Relaxed structures from a DFT study of atomic H adsorbed on Co/Si-terminated CoSi(100) precovered with 13.7 Si per nm²

They can include metastable forms and reference structures, such as a clean host or a free molecule. Learned potentials proposed many of the starting structures, and made any amorphous part.

A slab (Co48HSi64), relaxed in rev-vdW-DF2 with the first 48 atoms held:
113
Lattice="12.4992 0 0 -3.1248 9.3744 0 0 0 25" pbc="T T F"
Co 0 2.219 6
Co 6.25 2.219 6
Co 3.125 5.344 6
Co 9.374 5.344 6
Co 0 8.469 6
Co 6.25 8.469 6
Si 0.983 0 6.055
Si 7.232 0 6.055
Si 4.107 3.125 6.055
Si 10.357 3.125 6.055
Si 0.983 6.25 6.055
Si 7.232 6.25 6.055
Si 4.687 0.58 6.874
Si 10.937 0.58 6.874
Co 2.468 1.562 6.929
Co 8.718 1.562 6.929
Si 1.562 3.704 6.874
Si 7.812 3.704 6.874
Co -0.657 4.687 6.929
Co 5.593 4.687 6.929
Si -1.562 6.829 6.874
Si 4.687 6.829 6.874
Co 2.468 7.812 6.929
Co 8.718 7.812 6.929
Co 4.687 2.468 8.21
Co 10.937 2.468 8.21
Co 1.562 5.593 8.21
Co 7.812 5.593 8.21
Co -1.562 8.718 8.21
Co 4.687 8.718 8.21
Si 0.58 1.562 8.264
Si 6.829 1.562 8.264
Si 3.704 4.687 8.264
Si 9.954 4.687 8.264
Si 0.58 7.812 8.264
Si 6.829 7.812 8.264
Co 5.344 0 9.139
Co 11.594 0 9.139
Si 3.125 0.983 9.084
Si 9.374 0.983 9.084
Co 2.219 3.125 9.139
Co 8.469 3.125 9.139
Si 0 4.107 9.084
Si 6.25 4.107 9.084
Co -0.906 6.25 9.139
Co 5.344 6.25 9.139
Si 3.125 7.232 9.084
Si 9.374 7.232 9.084
Co 0.006 2.215 10.411
Co 6.266 2.217 10.409
Co 3.127 5.335 10.435
Co 9.375 5.335 10.428
Co -0.006 8.468 10.431
Co 6.242 8.457 10.427
Si 0.984 0.009 10.509
Si 7.236 0.013 10.508
Si 4.119 3.122 10.478
Si 10.362 3.128 10.48
Si 7.233 6.238 10.479
Si 0.983 6.254 10.474
Si 4.692 0.589 11.27
Si 10.938 0.589 11.265
Si 1.549 3.69 11.296
Si 7.808 3.678 11.3
Co -0.65 4.703 11.318
Si -1.572 6.848 11.297
Si 4.681 6.844 11.298
Co 2.486 7.813 11.308
Co 8.738 7.795 11.309
Co 2.442 1.576 11.377
Co 8.701 1.574 11.379
Co 5.611 4.693 11.352
Co 4.72 2.454 12.607
Co 10.972 2.486 12.611
Co 1.534 5.526 12.62
Co 7.827 5.487 12.649
Si 3.738 4.614 12.679
Si 0.601 7.768 12.742
Si 6.843 7.755 12.711
Co -1.536 8.75 12.732
Co 4.717 8.743 12.723
Si 0.583 1.591 12.841
Si 10.006 4.635 12.751
Si 6.86 1.582 12.879
Co 8.461 9.267 13.418
Si 3.224 0.921 13.463
Si 9.491 0.923 13.466
Si -0.019 4.096 13.542
Co -0.933 6.245 13.495
Co 5.293 6.286 13.547
Si 9.332 7.138 13.472
Si 3.078 7.199 13.461
Co 2.209 9.286 13.454
Si 6.215 4.052 13.575
Co 2.215 3.111 13.686
Co 8.498 3.1 13.726
Si 2.794 5.259 14.819
Si 8.437 5.236 14.929
Si 5.42 7.904 15.147
Si 0.466 0.06 15.186
Si -0.877 7.814 15.206
Si 3.525 9.353 15.286
Si 1.087 9.285 15.548
Si 7.379 9.303 15.526
Si 3.385 2.242 15.63
Si 9.727 2.227 15.618
Si 1.055 2.376 15.605
Si -1.714 5.597 15.576
Si 7.42 2.193 15.691
Si 6.159 5.677 15.745
Si 5.431 3.474 15.851
Si -0.915 3.511 16.408
H -0.938 3.384 17.907

A slab (Co48HSi64), relaxed in rev-vdW-DF2 with the first 48 atoms held:
113
Lattice="12.4992 0 0 -3.1248 9.3744 0 0 0 25" pbc="T T F"
Co 0 2.219 6
Co 6.25 2.219 6
Co 3.125 5.344 6
Co 9.374 5.344 6
Co 0 8.469 6
Co 6.25 8.469 6
Si 0.983 0 6.055
Si 7.232 0 6.055
Si 4.107 3.125 6.055
Si 10.357 3.125 6.055
Si 0.983 6.25 6.055
Si 7.232 6.25 6.055
Si 4.687 0.58 6.874
Si 10.937 0.58 6.874
Co 2.468 1.562 6.929
Co 8.718 1.562 6.929
Si 1.562 3.704 6.874
Si 7.812 3.704 6.874
Co -0.657 4.687 6.929
Co 5.593 4.687 6.929
Si -1.562 6.829 6.874
Si 4.687 6.829 6.874
Co 2.468 7.812 6.929
Co 8.718 7.812 6.929
Co 4.687 2.468 8.21
Co 10.937 2.468 8.21
Co 1.562 5.593 8.21
Co 7.812 5.593 8.21
Co -1.562 8.718 8.21
Co 4.687 8.718 8.21
Si 0.58 1.562 8.264
Si 6.829 1.562 8.264
Si 3.704 4.687 8.264
Si 9.954 4.687 8.264
Si 0.58 7.812 8.264
Si 6.829 7.812 8.264
Co 5.344 0 9.139
Co 11.594 0 9.139
Si 3.125 0.983 9.084
Si 9.374 0.983 9.084
Co 2.219 3.125 9.139
Co 8.469 3.125 9.139
Si 0 4.107 9.084
Si 6.25 4.107 9.084
Co -0.906 6.25 9.139
Co 5.344 6.25 9.139
Si 3.125 7.232 9.084
Si 9.374 7.232 9.084
Co 0.013 2.231 10.408
Co 6.266 2.218 10.407
Co 3.123 5.332 10.44
Co 9.372 5.334 10.438
Co 0.001 8.454 10.428
Co 6.243 8.456 10.432
Si 0.988 0.02 10.486
Si 7.238 0.01 10.505
Si 4.119 3.125 10.472
Si 10.364 3.14 10.481
Si 0.983 6.237 10.485
Si 7.231 6.241 10.479
Si 4.691 0.578 11.261
Si 10.943 0.588 11.261
Si 1.562 3.687 11.3
Si 7.806 3.682 11.3
Si 4.685 6.844 11.297
Si -1.577 6.855 11.299
Co 2.502 7.803 11.309
Co 8.732 7.805 11.307
Co 2.448 1.571 11.358
Co 8.694 1.573 11.373
Co -0.654 4.723 11.381
Co 5.611 4.697 11.355
Co 4.716 2.445 12.58
Co 10.959 2.46 12.579
Si 3.733 4.604 12.69
Si 9.98 4.64 12.732
Co 1.518 5.491 12.667
Co 7.806 5.49 12.67
Si 0.616 7.733 12.708
Si 6.845 7.752 12.723
Co 4.721 8.742 12.736
Co -1.529 8.757 12.679
Si 0.595 1.596 12.839
Si 6.848 1.586 12.844
Si 9.488 0.913 13.449
Co 2.219 9.275 13.439
Co 8.479 9.269 13.434
Si 3.232 0.91 13.456
Co 5.284 6.273 13.547
Si 9.321 7.148 13.46
Si 3.082 7.17 13.461
Si -0.021 4.035 13.595
Si 6.178 4.025 13.591
Co -0.99 6.315 13.581
Co 2.262 3.075 13.694
Co 8.479 3.096 13.713
Si 2.71 5.224 14.839
Si 8.353 5.191 14.923
Si -0.821 8.12 14.946
Si 5.424 7.881 15.155
Si 3.58 9.37 15.218
Si 0.402 0.13 15.275
Si 7.376 9.274 15.526
Si 9.718 2.168 15.616
Si 3.463 2.276 15.611
Si 10.592 5.717 15.622
Si 1.146 9.361 15.572
Si 7.422 2.22 15.681
Si 1.157 2.375 15.713
Si -0.881 3.584 15.789
Si 6.142 5.692 15.774
Si 5.459 3.501 15.928
H -1.908 6.436 16.946
